Relaxed structures: LiRh4GaO8

One point defect at a time was put into LiRh4GaO8: Ga-on-Li antisite; Rh-on-Ga antisite; Ga-on-Rh antisite. The perfect cell has 56 atoms. Its lattice was held, and the atoms relaxed.

LiRh4GaO8 (F-43m), relaxed in r2SCAN:
{"group": "F-43m", "cell": {"a": 8.472}, "sites": [["Ga", "4c", 0.25, 0.25, 0.25], ["Li", "4a", 0, 0, 0], ["O", "16e", 0.1208, 0.1208, 0.3792], ["O", "16e", 0.1363, 0.1363, 0.8637], ["Rh", "16e", 0.1269, 0.1269, 0.6269]]}

LiRh4GaO8 (F-43m), relaxed in PBEsol:
{"group": "F-43m", "cell": {"a": 8.451}, "sites": [["Ga", "4c", 0.25, 0.25, 0.25], ["Li", "4a", 0, 0, 0], ["O", "16e", 0.1193, 0.1193, 0.3807], ["O", "16e", 0.1368, 0.1368, 0.8632], ["Rh", "16e", 0.1269, 0.1269, 0.6269]]}

LiRh4GaO8 (F-43m), relaxed in r2SCAN+rVV10:
{"group": "F-43m", "cell": {"a": 8.445}, "sites": [["Ga", "4c", 0.25, 0.25, 0.25], ["Li", "4a", 0, 0, 0], ["O", "16e", 0.1208, 0.1208, 0.3792], ["O", "16e", 0.1358, 0.1358, 0.8642], ["Rh", "16e", 0.1268, 0.1268, 0.6268]]}

A neutral Ga-on-Li antisite in LiRh4GaO8 (F-43m), 56-atom cell, relaxed in r2SCAN:
{"group": "P-43m", "cell": {"a": 8.472}, "sites": [["Ga", "1a", 0, 0, 0], ["Ga", "4e", 0.2522, 0.2522, 0.2522], ["Li", "3c", 0, 0.5, 0.5], ["O", "4e", 0.1278, 0.1278, 0.8722], ["O", "4e", 0.3807, 0.3807, 0.3807], ["O", "12i", 0.1221, 0.1221, 0.3816], ["O", "12i", 0.1349, 0.3628, 0.6372], ["Rh", "4e", 0.3723, 0.3723, 0.6277], ["Rh", "12i", 0.1263, 0.1263, 0.6262]]}

A neutral Ga-on-Li antisite in LiRh4GaO8 (F-43m), 56-atom cell, relaxed in PBEsol:
{"group": "P-43m", "cell": {"a": 8.451}, "sites": [["Ga", "1a", 0, 0, 0], ["Ga", "4e", 0.252, 0.252, 0.252], ["Li", "3c", 0, 0.5, 0.5], ["O", "4e", 0.1291, 0.1291, 0.8709], ["O", "4e", 0.3823, 0.3823, 0.3823], ["O", "12i", 0.1203, 0.1203, 0.3831], ["O", "12i", 0.1355, 0.3622, 0.6378], ["Rh", "4e", 0.3723, 0.3723, 0.6277], ["Rh", "12i", 0.1263, 0.1263, 0.6262]]}

A neutral Ga-on-Li antisite in LiRh4GaO8 (F-43m), 56-atom cell, relaxed in r2SCAN+rVV10:
{"group": "P-43m", "cell": {"a": 8.445}, "sites": [["Ga", "1a", 0, 0, 0], ["Ga", "4e", 0.2521, 0.2521, 0.2521], ["Li", "3c", 0, 0.5, 0.5], ["O", "4e", 0.1279, 0.1279, 0.8721], ["O", "4e", 0.3807, 0.3807, 0.3807], ["O", "12i", 0.122, 0.122, 0.3813], ["O", "12i", 0.1345, 0.3634, 0.6366], ["Rh", "4e", 0.3725, 0.3725, 0.6275], ["Rh", "12i", 0.1263, 0.1263, 0.626]]}

A neutral Rh-on-Ga antisite in LiRh4GaO8 (F-43m), 56-atom cell, spin-polarized, relaxed in r2SCAN:
{"group": "P-43m", "cell": {"a": 8.472}, "sites": [["Ga", "3d", 0, 0, 0.5], ["Li", "4e", 0.2519, 0.2519, 0.2519], ["O", "4e", 0.1141, 0.1141, 0.1141], ["O", "4e", 0.3581, 0.3581, 0.6419], ["O", "12i", 0.1171, 0.3876, 0.3876], ["O", "12i", 0.1278, 0.1278, 0.6303], ["Rh", "1b", 0.5, 0.5, 0.5], ["Rh", "4e", 0.1226, 0.1226, 0.8774], ["Rh", "12i", 0.1213, 0.3757, 0.6243]]}

A neutral Rh-on-Ga antisite in LiRh4GaO8 (F-43m), 56-atom cell, spin-polarized, relaxed in PBEsol:
{"group": "P-43m", "cell": {"a": 8.451}, "sites": [["Ga", "3d", 0, 0, 0.5], ["Li", "4e", 0.2521, 0.2521, 0.2521], ["O", "4e", 0.1136, 0.1136, 0.1136], ["O", "4e", 0.3587, 0.3587, 0.6413], ["O", "12i", 0.1159, 0.3877, 0.3877], ["O", "12i", 0.1294, 0.1294, 0.6315], ["Rh", "1b", 0.5, 0.5, 0.5], ["Rh", "4e", 0.1227, 0.1227, 0.8773], ["Rh", "12i", 0.1219, 0.376, 0.624]]}

A neutral Rh-on-Ga antisite in LiRh4GaO8 (F-43m), 56-atom cell, spin-polarized, relaxed in r2SCAN+rVV10:
{"group": "P-43m", "cell": {"a": 8.445}, "sites": [["Ga", "3d", 0, 0, 0.5], ["Li", "4e", 0.2519, 0.2519, 0.2519], ["O", "4e", 0.1146, 0.1146, 0.1146], ["O", "4e", 0.3584, 0.3584, 0.6416], ["O", "12i", 0.1176, 0.3871, 0.3871], ["O", "12i", 0.1278, 0.1278, 0.6303], ["Rh", "1b", 0.5, 0.5, 0.5], ["Rh", "4e", 0.1227, 0.1227, 0.8773], ["Rh", "12i", 0.1213, 0.3756, 0.6244]]}

A neutral Ga-on-Rh antisite in LiRh4GaO8 (F-43m), 56-atom cell, relaxed in r2SCAN:
{"group": "R3m", "cell": {"a": 11.981, "c": 14.674}, "sites": [["Ga", "3a", 0, 0, 0.3724], ["Ga", "3a", 0, 0, 0.7495], ["Ga", "9b", 0.1669, 0.3338, 0.0838], ["Li", "3a", 0, 0, 0.0011], ["Li", "9b", 0.0007, 0.5004, 0.999], ["O", "3a", 0, 0, 0.1387], ["O", "3a", 0, 0, 0.6199], ["O", "9b", 0.0006, 0.5003, 0.6212], ["O", "9b", 0.0753, 0.1506, 0.2907], ["O", "9b", 0.0861, 0.1722, 0.793], ["O", "9b", 0.1573, 0.0787, 0.4562], ["O", "9b", 0.1668, 0.3337, 0.4692], ["O", "9b", 0.1816, 0.0908, 0.9546], ["O", "18c", 0.0156, 0.2572, 0.6209], ["O", "18c", 0.0863, 0.4142, 0.7935], ["Rh", "9b", 0.0844, 0.1689, 0.5411], ["Rh", "9b", 0.1639, 0.082, 0.2109], ["Rh", "9b", 0.1667, 0.3334, 0.7065], ["Rh", "18c", 0.0847, 0.4155, 0.5423]]}

A neutral Ga-on-Rh antisite in LiRh4GaO8 (F-43m), 56-atom cell, relaxed in PBEsol:
{"group": "R3m", "cell": {"a": 11.952, "c": 14.638}, "sites": [["Ga", "3a", 0, 0, 0.3724], ["Ga", "3a", 0, 0, 0.7495], ["Ga", "9b", 0.0002, 0.5001, 0.7506], ["Li", "3a", 0, 0, 0.001], ["Li", "9b", 0.0004, 0.5002, 0.9988], ["O", "3a", 0, 0, 0.1394], ["O", "3a", 0, 0, 0.6183], ["O", "9b", 0.0006, 0.5003, 0.6197], ["O", "9b", 0.0755, 0.151, 0.2899], ["O", "9b", 0.0871, 0.1743, 0.7935], ["O", "9b", 0.157, 0.0785, 0.4575], ["O", "9b", 0.1669, 0.3337, 0.4697], ["O", "9b", 0.1823, 0.0911, 0.9544], ["O", "18c", 0.0163, 0.2576, 0.6207], ["O", "18c", 0.0876, 0.4132, 0.7939], ["Rh", "9b", 0.0845, 0.169, 0.5411], ["Rh", "9b", 0.164, 0.082, 0.2109], ["Rh", "9b", 0.1667, 0.3334, 0.7065], ["Rh", "18c", 0.0847, 0.4155, 0.5423]]}

A neutral Ga-on-Rh antisite in LiRh4GaO8 (F-43m), 56-atom cell, relaxed in r2SCAN+rVV10:
{"group": "R3m", "cell": {"a": 11.943, "c": 14.627}, "sites": [["Ga", "3a", 0, 0, 0.3723], ["Ga", "3a", 0, 0, 0.7495], ["Ga", "9b", 0.1669, 0.3338, 0.0839], ["Li", "3a", 0, 0, 0.0011], ["Li", "9b", 0.0006, 0.5003, 0.999], ["O", "3a", 0, 0, 0.1382], ["O", "3a", 0, 0, 0.6199], ["O", "9b", 0.0006, 0.5003, 0.6212], ["O", "9b", 0.0756, 0.1512, 0.2908], ["O", "9b", 0.0861, 0.1722, 0.793], ["O", "9b", 0.1574, 0.0787, 0.4562], ["O", "9b", 0.1669, 0.3337, 0.4687], ["O", "9b", 0.1809, 0.0904, 0.9548], ["O", "18c", 0.0149, 0.2569, 0.621], ["O", "18c", 0.0864, 0.4142, 0.7935], ["Rh", "9b", 0.0844, 0.1688, 0.5411], ["Rh", "9b", 0.1641, 0.082, 0.2109], ["Rh", "9b", 0.1667, 0.3334, 0.7066], ["Rh", "18c", 0.0847, 0.4156, 0.5423]]}
